Relaxed structures: I4/m XeIF7(112) on Pn-3m Cu2O(110)

1 cell of XeIF7(112) on 3 of Cu2O(110), with [11-1] along [1-11]; the film is strained by −1.0% and −1.2% in the plane and +0.8% along its normal. The learned potential PET-MAD placed the film on the substrate, for up to three pairs of terminations. DFT then relaxed up to 6 Å on each side of the interface, with the rest of the substrate held and the rest of the film rigid, and the same atoms of each slab alone.

The interface (96 Cu, 70 F, 10 I, 48 O and 10 Xe atoms), relaxed in r2SCAN+rVV10:
234
Lattice="4.2398 5.996 0 -8.4796 5.996 0 0 0 56" pbc="T T F"
Cu -2.422 3.002 6.674
Cu 1.818 3.002 6.674
Cu -2.422 8.998 6.674
O -4.191 3.002 7.327
O 0.049 3.002 7.327
O -4.191 8.998 7.327
O -6.235 6.001 7.356
O -1.995 6.001 7.356
O 2.245 6.001 7.356
Cu -0.877 1.411 7.485
Cu -5.115 4.595 7.489
Cu -0.875 4.595 7.489
Cu -5.117 7.407 7.485
Cu -0.877 7.407 7.485
Cu -5.115 10.591 7.489
Cu -7.337 6.001 8.803
Cu -3.097 6.001 8.803
Cu 1.143 6.001 8.803
Cu -3.316 2.997 8.99
Cu 0.923 2.997 8.99
Cu -3.316 8.993 8.99
Cu -1 1.518 10.346
Cu -5.236 4.486 10.341
Cu -0.996 4.486 10.341
O -8.429 6.001 10.303
O -4.189 6.001 10.303
O 0.05 6.001 10.303
Cu -5.24 7.514 10.346
Cu -1 7.514 10.346
Cu -5.236 10.482 10.341
O -2.087 3.004 10.37
O -6.327 9 10.37
O -2.087 9 10.37
Cu -3.18 2.998 11.825
Cu 1.06 2.998 11.825
Cu -7.42 5.996 11.825
Cu -3.18 5.996 11.825
Cu 1.06 5.996 11.825
Cu -3.18 8.994 11.825
Cu -1.06 1.499 13.324
O -4.24 2.998 13.324
O 0 2.998 13.324
Cu -5.3 4.497 13.324
Cu -1.06 4.497 13.324
Cu 3.18 4.497 13.324
O -6.36 5.996 13.324
O -2.12 5.996 13.324
O 2.12 5.996 13.324
Cu -5.3 7.495 13.324
Cu -1.06 7.495 13.324
O -4.24 8.994 13.324
Cu -3.18 2.998 14.823
Cu 1.06 2.998 14.823
Cu -7.42 5.996 14.823
Cu -3.18 5.996 14.823
Cu 1.06 5.996 14.823
Cu -3.18 8.994 14.823
O 0 0 16.322
Cu -1.06 1.499 16.322
O -2.12 2.998 16.322
O 2.12 2.998 16.322
Cu -5.3 4.497 16.322
Cu -1.06 4.497 16.322
Cu 3.18 4.497 16.322
O -4.24 5.996 16.322
O 0 5.996 16.322
Cu -5.3 7.495 16.322
Cu -1.06 7.495 16.322
O -2.12 8.994 16.322
Cu -3.18 2.998 17.821
Cu 1.06 2.998 17.821
Cu -7.42 5.996 17.821
Cu -3.18 5.996 17.821
Cu 1.06 5.996 17.821
Cu -3.18 8.994 17.821
Cu -1.06 1.499 19.32
O -4.24 2.998 19.32
O 0 2.998 19.32
Cu -5.3 4.497 19.32
Cu -1.06 4.497 19.32
Cu 3.18 4.497 19.32
O -6.36 5.996 19.32
O -2.12 5.996 19.32
O 2.12 5.996 19.32
Cu -5.3 7.495 19.32
Cu -1.06 7.495 19.32
O -4.24 8.994 19.32
Cu -3.18 2.998 20.819
Cu 1.06 2.998 20.819
Cu -7.42 5.996 20.819
Cu -3.18 5.996 20.819
Cu 1.06 5.996 20.819
Cu -3.18 8.994 20.819
O 0 0 22.318
Cu -1.06 1.499 22.318
O -2.12 2.998 22.318
O 2.12 2.998 22.318
Cu -5.3 4.497 22.318
Cu -1.06 4.497 22.318
Cu 3.18 4.497 22.318
O -4.24 5.996 22.318
O 0 5.996 22.318
Cu -5.3 7.495 22.318
Cu -1.06 7.495 22.318
O -2.12 8.994 22.318
Cu -3.18 2.998 23.817
Cu 1.06 2.998 23.817
Cu -7.42 5.996 23.817
Cu -3.18 5.996 23.817
Cu 1.06 5.996 23.817
Cu -3.18 8.994 23.817
Cu -1.058 1.511 25.286
O -4.192 2.987 25.338
O 0.002 3.009 25.306
Cu -5.256 4.479 25.295
Cu -1.049 4.51 25.319
O -6.301 5.984 25.256
O -2.108 6.009 25.292
O 2.125 6.005 25.294
Cu -5.267 7.499 25.279
Cu -1.034 7.5 25.322
O -4.223 9.005 25.314
Cu -5.292 10.5 25.316
Cu -7.458 6.045 26.685
Cu 1.02 2.994 26.841
Cu -3.221 5.963 26.761
Cu 1.023 6.02 26.776
Cu -3.201 3.017 26.903
Cu -3.217 9.01 26.86
Cu 3.085 4.46 28.052
O 4.086 6.033 28.083
Cu -5.474 7.448 28.142
Cu -1.125 7.558 28.114
Cu -1.253 1.517 28.177
Cu -5.428 4.466 28.189
Cu -1.197 4.535 28.216
O -4.37 5.973 28.199
O -0.092 6.037 28.232
O 2.045 2.975 28.32
O -2.207 3.036 28.404
O -2.218 8.986 28.362
Cu -7.286 5.827 29.343
Cu 1.321 5.645 29.398
Cu -2.997 6.329 29.364
F 2.797 4.95 30.334
F 0.691 1.539 30.677
F -0.018 4.754 30.701
F -6.093 5.26 30.685
F -1.775 6.849 30.749
F -5.072 8.201 30.802
F -2.645 4.482 31.155
I 1.793 2.961 31.572
Xe 1.884 7.352 32.19
I -1.626 5.58 32.338
Xe -2.424 10.141 32.485
F -3.325 6.282 32.592
F -6.41 7.525 32.721
F -5.582 9.829 32.828
F 0.386 3.281 32.863
F -1.223 7.243 33.268
F -2.187 4.46 33.753
F -3.003 9.054 34.063
F 0.09 5.598 34.828
F -4.632 4.036 34.936
F -0.247 1.142 35.113
F -5.042 10.781 35.271
F -2.825 2.2 35.389
F -6.938 5.341 35.618
F -2.59 6.495 35.713
I -0.4 8.389 35.912
Xe -0.147 4.118 36.177
Xe -4.422 7.138 36.231
I -4.273 11.885 36.535
F -6.275 7.797 36.765
F -2.007 8.978 36.776
F 2.345 6.125 36.973
F -3.829 3.478 37.179
F -0.126 7.137 37.31
F -0.385 2.629 37.53
F -4.272 10.242 37.485
F -6.364 5.698 38.606
F 1.745 4.085 38.744
F -2.389 7.17 38.885
F -2.934 4.843 39.002
F -4.878 8.17 39.238
F -0.478 0.479 39.393
F -0.542 5.321 39.398
I -6.741 8.417 39.661
Xe -2.301 10.167 39.942
Xe 1.936 7.15 39.969
I -2.143 5.903 40.282
F 0.123 2.997 40.523
F 0.095 7.811 40.512
F -4.004 6.139 40.72
F -5.939 9.488 40.926
F -6.475 7.151 41.058
F -2.142 4.261 41.232
F -2.495 8.639 41.277
F 0.005 5.712 42.353
F -4.605 4.099 42.491
F -0.259 1.188 42.632
F -5.044 10.853 42.749
F -2.748 2.188 42.985
F -6.892 5.335 43.146
F -2.588 6.489 43.14
I -0.371 8.431 43.408
Xe -0.171 4.185 43.689
Xe -4.414 7.164 43.716
I -4.24 11.924 44.042
F -6.238 7.841 44.3
F -1.944 9 44.333
F 2.404 6.151 44.542
F -3.844 3.529 44.718
F -0.161 7.161 44.83
F -0.352 2.665 45.027
F -4.252 10.261 44.988
F -6.262 5.695 46.114
F -2.641 6.758 46.332
F 1.796 4.061 46.381
F -4.855 8.172 46.839
F -0.389 0.508 46.899
F -0.614 5.222 46.978
F -2.932 4.459 47.21
I -6.696 8.376 47.304
Xe 1.986 7.112 47.444
Xe -2.179 10.105 47.38
I -2.092 5.933 47.977
F 0.157 7.712 48.031
F 0.195 2.927 48.229
F -5.917 9.432 48.632
F -3.845 6.159 48.704
F -6.49 7.044 48.662
F -2.364 8.566 48.665
F -1.725 4.68 49.389

The strained slab of I4/m XeIF7(112) alone (70 F, 10 I and 10 Xe atoms), relaxed in r2SCAN+rVV10:
90
Lattice="4.2398 5.996 0 -8.4796 5.996 0 0 0 32" pbc="T T F"
F 1.532 3.916 6.795
F -6.424 5.777 7.278
F -2.409 7.239 7.312
F -3.011 4.888 7.387
F -4.965 8.291 7.428
F -0.663 5.365 7.737
F -0.514 0.557 7.993
I 1.726 2.472 8.023
Xe 1.882 7.142 8.537
Xe -2.384 10.232 8.539
I -2.21 5.938 8.675
F 0.2 3.106 8.974
F 2.517 3.813 9.023
F 0.014 7.767 9.053
F -4.038 6.172 9.152
F -2.225 4.26 9.587
F -6.349 7.474 9.592
F -2.564 8.652 9.814
F -0.071 5.667 10.895
F -4.615 4.061 11.004
F -0.28 1.144 11.145
F -5.064 10.786 11.303
F -2.821 2.196 11.454
F -6.973 5.317 11.647
F -2.629 6.495 11.667
I -0.41 8.402 11.938
Xe -0.236 4.152 12.227
Xe -4.458 7.147 12.236
I -4.288 11.889 12.569
F -6.29 7.801 12.799
F -2.022 8.983 12.81
F 2.33 6.13 13.007
F -3.844 3.482 13.214
F -0.141 7.141 13.345
F -4.287 10.247 13.519
F -0.4 2.634 13.565
F -6.379 5.702 14.641
F 1.73 4.089 14.778
F -2.404 7.175 14.92
F -2.949 4.847 15.036
F -4.893 8.174 15.272
F -0.493 0.483 15.428
F -0.557 5.325 15.433
I -6.756 8.421 15.695
Xe 1.921 7.154 16.004
Xe -2.316 10.171 15.976
I -2.158 5.908 16.317
F 0.08 7.816 16.547
F 0.108 3.001 16.558
F -4.019 6.144 16.754
F -5.954 9.492 16.961
F -6.49 7.155 17.092
F -2.157 4.265 17.266
F -2.51 8.644 17.312
F -0.01 5.717 18.388
F -4.62 4.103 18.525
F -0.274 1.193 18.667
F 3.421 4.861 18.784
F -2.763 2.193 19.019
F -6.907 5.34 19.18
F -2.603 6.493 19.175
I -0.386 8.435 19.443
Xe -0.186 4.189 19.723
Xe -4.429 7.168 19.751
I -4.255 11.928 20.077
F -6.253 7.845 20.334
F -1.959 9.005 20.367
F 2.389 6.155 20.576
F -3.859 3.533 20.752
F -0.176 7.165 20.864
F -4.267 10.266 21.022
F -0.367 2.67 21.062
F -6.277 5.699 22.149
F 1.781 4.066 22.415
F -2.656 6.762 22.366
F -0.404 0.512 22.933
F -4.87 8.176 22.874
F -0.629 5.226 23.013
F -2.947 4.463 23.245
I -6.711 8.38 23.339
Xe -2.193 10.11 23.414
Xe 1.97 7.116 23.478
I -2.107 5.938 24.012
F 0.142 7.717 24.066
F 0.18 2.932 24.263
F -3.86 6.164 24.738
F -6.505 7.049 24.697
F -2.379 8.57 24.699
F -5.932 9.437 24.666
F -1.74 4.684 25.424
